Relaxed structures: Fm-3m RbCl(100) on Aea2 Si2CN4(100)

3 cells of RbCl(100) on 2 of Si2CN4(100), with [011] along [001]; the film is strained by +4.3% and +0.2% in the plane and −0.4% along its normal. The learned potential PET-MAD placed the film on the substrate, for up to three pairs of terminations. DFT then relaxed up to 6 Å on each side of the interface, with the rest of the substrate held and the rest of the film rigid, and the same atoms of each slab alone.

The interface (14 C, 18 Cl, 56 N, 18 Rb and 28 Si atoms), relaxed in r2SCAN+rVV10:
134
Lattice="4.8351 0 0 0 13.9368 0 0 0 50.4" pbc="T T F"
N 4.102 2.68 7.094
N 1.685 9.649 7.094
N 1.886 0.836 7.52
N 4.304 7.804 7.52
Si 2.612 2.332 7.588
N 4.683 5.425 7.581
C 4.548 6.603 7.551
Si 0.195 9.3 7.588
N 2.265 12.393 7.581
C 2.13 13.571 7.551
Si 4.814 3.79 8.111
Si 2.396 10.758 8.111
N 1.663 3.497 8.387
N 4.08 10.465 8.387
N 4.098 3.741 9.726
N 1.68 10.709 9.726
Si 2.419 4.102 9.845
Si 0.001 11.07 9.845
N 2.147 5.763 10.028
N 4.565 12.732 10.028
C 2.201 6.93 10.327
C 4.618 13.898 10.327
N 4.607 1.131 10.614
N 2.189 8.1 10.614
Si 0.004 2.788 10.953
Si 2.422 9.756 10.953
N 1.672 3.189 11.113
N 4.089 10.158 11.113
N 4.098 3.167 12.464
N 1.681 10.136 12.464
Si 2.423 2.816 12.618
Si 0.005 9.784 12.618
N 2.144 1.196 13.003
N 4.561 8.164 13.003
C 2.175 0 13.144
C 4.593 6.968 13.144
N 4.561 5.772 13.285
N 2.144 12.741 13.285
Si 0.005 4.153 13.67
Si 2.423 11.121 13.67
N 1.681 3.801 13.824
N 4.098 10.769 13.824
N 4.098 3.801 15.187
N 1.681 10.769 15.187
Si 2.423 4.153 15.342
Si 0.005 11.121 15.342
N 2.144 5.772 15.726
N 4.561 12.741 15.726
C 4.593 0 15.868
C 2.175 6.968 15.868
N 4.561 1.196 16.009
N 2.144 8.164 16.009
Si 0.005 2.816 16.393
Si 2.423 9.784 16.393
N 1.681 3.167 16.548
N 4.098 10.136 16.548
N 4.098 3.167 17.911
N 1.681 10.136 17.911
Si 2.423 2.816 18.065
Si 0.005 9.784 18.065
N 2.144 1.196 18.45
N 4.561 8.164 18.45
C 2.175 0 18.591
C 4.593 6.968 18.591
N 4.561 5.772 18.732
N 2.144 12.741 18.732
Si 0.005 4.153 19.117
Si 2.423 11.121 19.117
N 1.681 3.801 19.271
N 4.098 10.769 19.271
N 4.101 3.812 20.643
N 1.653 10.765 20.611
Si 2.424 4.156 20.788
Si 0.019 11.272 20.751
N 4.678 12.931 20.918
N 2.155 5.811 21.128
C 2.344 6.99 21.216
C 4.633 0.134 21.313
N 2.511 8.186 21.284
N 4.535 1.267 21.696
Si 2.466 9.779 21.763
Si 0.005 2.927 21.942
N 1.691 3.223 22.015
N 4.035 10.511 22.117
N 1.809 10.202 23.289
N 4.087 3.401 23.425
N 2.524 12.912 23.521
Si 2.406 3.049 23.608
N 4.811 8.201 23.611
Si 0.176 9.895 23.645
C 2.446 0.171 23.74
Si 3.078 11.344 23.685
N 2.28 1.338 23.967
C 4.674 7.092 24.071
N 4.496 5.981 24.517
Si 0.1 4.319 24.626
N 4.235 10.862 24.746
N 1.691 3.983 24.757
Cl 4.2 3.886 26.627
Rb 2.075 6.441 26.749
Rb 1.735 1.555 26.939
Rb 1.739 11.006 26.971
Cl 4.149 13.44 27.132
Cl 4.472 8.461 27.175
Cl 1.874 1.76 30.215
Cl 1.902 6.228 30.157
Rb 4.309 4.013 30.253
Rb 4.297 8.631 30.268
Cl 1.866 10.971 30.264
Rb 4.276 13.283 30.266
Rb 1.88 1.671 33.498
Cl 4.298 3.994 33.498
Rb 1.88 6.317 33.498
Cl 4.298 8.64 33.498
Rb 1.88 10.963 33.498
Cl 4.298 13.285 33.498
Cl 1.88 1.671 36.763
Rb 4.298 3.994 36.763
Cl 1.88 6.317 36.763
Rb 4.298 8.64 36.763
Cl 1.88 10.963 36.763
Rb 4.298 13.285 36.763
Rb 1.892 1.68 40.034
Cl 4.292 3.994 40.039
Rb 1.892 6.326 40.034
Cl 4.292 8.639 40.039
Rb 1.892 10.971 40.034
Cl 4.292 13.285 40.039
Cl 1.878 1.67 43.285
Rb 4.297 3.994 43.282
Cl 1.878 6.315 43.285
Rb 4.297 8.64 43.282
Cl 1.878 10.961 43.285
Rb 4.297 13.285 43.282

The strained slab of Fm-3m RbCl(100) alone (18 Cl and 18 Rb atoms), relaxed in r2SCAN+rVV10:
36
Lattice="4.8351 0 0 0 13.9368 0 0 0 30.24" pbc="T T F"
Rb 1.869 1.675 6.974
Cl 4.294 4.002 6.967
Rb 1.878 6.317 6.976
Cl 4.278 8.647 6.97
Rb 1.863 10.968 6.978
Cl 4.284 13.297 6.968
Cl 1.878 1.672 10.204
Rb 4.298 3.995 10.209
Cl 1.877 6.318 10.205
Rb 4.296 8.633 10.212
Cl 1.877 10.963 10.212
Rb 4.301 13.284 10.212
Rb 1.882 1.667 13.486
Cl 4.299 3.99 13.486
Rb 1.882 6.312 13.486
Cl 4.299 8.635 13.486
Rb 1.882 10.958 13.486
Cl 4.299 13.281 13.486
Cl 1.882 1.667 16.751
Rb 4.299 3.99 16.751
Cl 1.882 6.312 16.751
Rb 4.299 8.635 16.751
Cl 1.882 10.958 16.751
Rb 4.299 13.281 16.751
Rb 1.893 1.676 20.022
Cl 4.293 3.989 20.027
Rb 1.893 6.321 20.022
Cl 4.293 8.635 20.027
Rb 1.893 10.967 20.022
Cl 4.293 13.28 20.027
Cl 1.88 1.665 23.273
Rb 4.298 3.99 23.27
Cl 1.88 6.311 23.273
Rb 4.298 8.635 23.27
Cl 1.88 10.956 23.273
Rb 4.298 13.281 23.27
